Relaxed point defects in La3RhSb (Pnma)

Each is one defect in a periodic cell, named by the atoms that it adds and removes. Nearby atoms may have rearranged, and its site needn't be the most stable one. Unless it was free, the lattice is the bulk crystal's, which may come from another functional.

One Sb vacancy (La36Rh12Sb11), relaxed in r2SCAN+rVV10:
59
Lattice="8.3871 4.7301 0 -8.3871 9.4603 0 -16.7742 14.1904 15.1652" pbc="T T T"
La 3.001 3.597 0.106
La -5.364 8.236 0.102
La 3.038 8.276 0.128
Rh -1.448 3.527 0.985
Rh -1.527 8.309 0.972
Rh -1.499 13.001 0.987
La 0.282 5.94 1.531
La 0.28 10.649 1.532
La -8.065 10.621 1.565
Sb -4.897 5.905 2.708
Sb -4.904 15.377 2.709
La -2.601 8.291 3.272
La -10.951 13.002 3.284
La -2.598 12.998 3.28
La -6.782 8.233 4.307
La 1.621 8.284 4.296
La -6.792 13.049 4.294
Sb -9.078 10.631 4.864
Sb -0.712 10.642 4.865
Sb -9.104 15.389 4.864
La -3.894 15.376 6.046
La -3.872 10.644 6.083
La -12.296 15.366 6.056
Rh -5.664 8.277 6.587
Rh -5.663 13.01 6.576
Rh -5.68 17.737 6.617
La -9.545 13.008 7.447
La -9.558 17.731 7.45
La -1.167 13.01 7.453
La -7.201 10.646 7.698
La -15.615 15.375 7.711
La -7.217 15.373 7.699
Rh -11.096 10.644 8.536
Rh -11.103 15.369 8.547
Rh -11.111 20.103 8.525
La -12.87 13.005 9.104
La -4.488 13.01 9.089
La -12.879 17.738 9.099
Sb -7.681 13.007 10.29
Sb -16.074 17.734 10.299
Sb -7.686 17.738 10.295
La -10.011 15.372 10.868
La -18.397 20.103 10.862
La -10.014 20.098 10.865
La -14.208 15.371 11.894
La -5.813 15.377 11.879
La -14.208 20.102 11.888
Sb -11.879 13.008 12.446
Sb -11.88 17.741 12.45
Sb -11.876 22.468 12.452
La -8.676 17.745 13.649
La -17.064 22.486 13.637
La -17.071 17.709 13.665
Rh -15.313 20.102 14.209
Rh -15.277 24.846 14.21
Rh -15.249 15.362 14.266
La -19.788 20.097 15.038
La -19.804 24.84 14.988
La -11.386 20.094 15.054
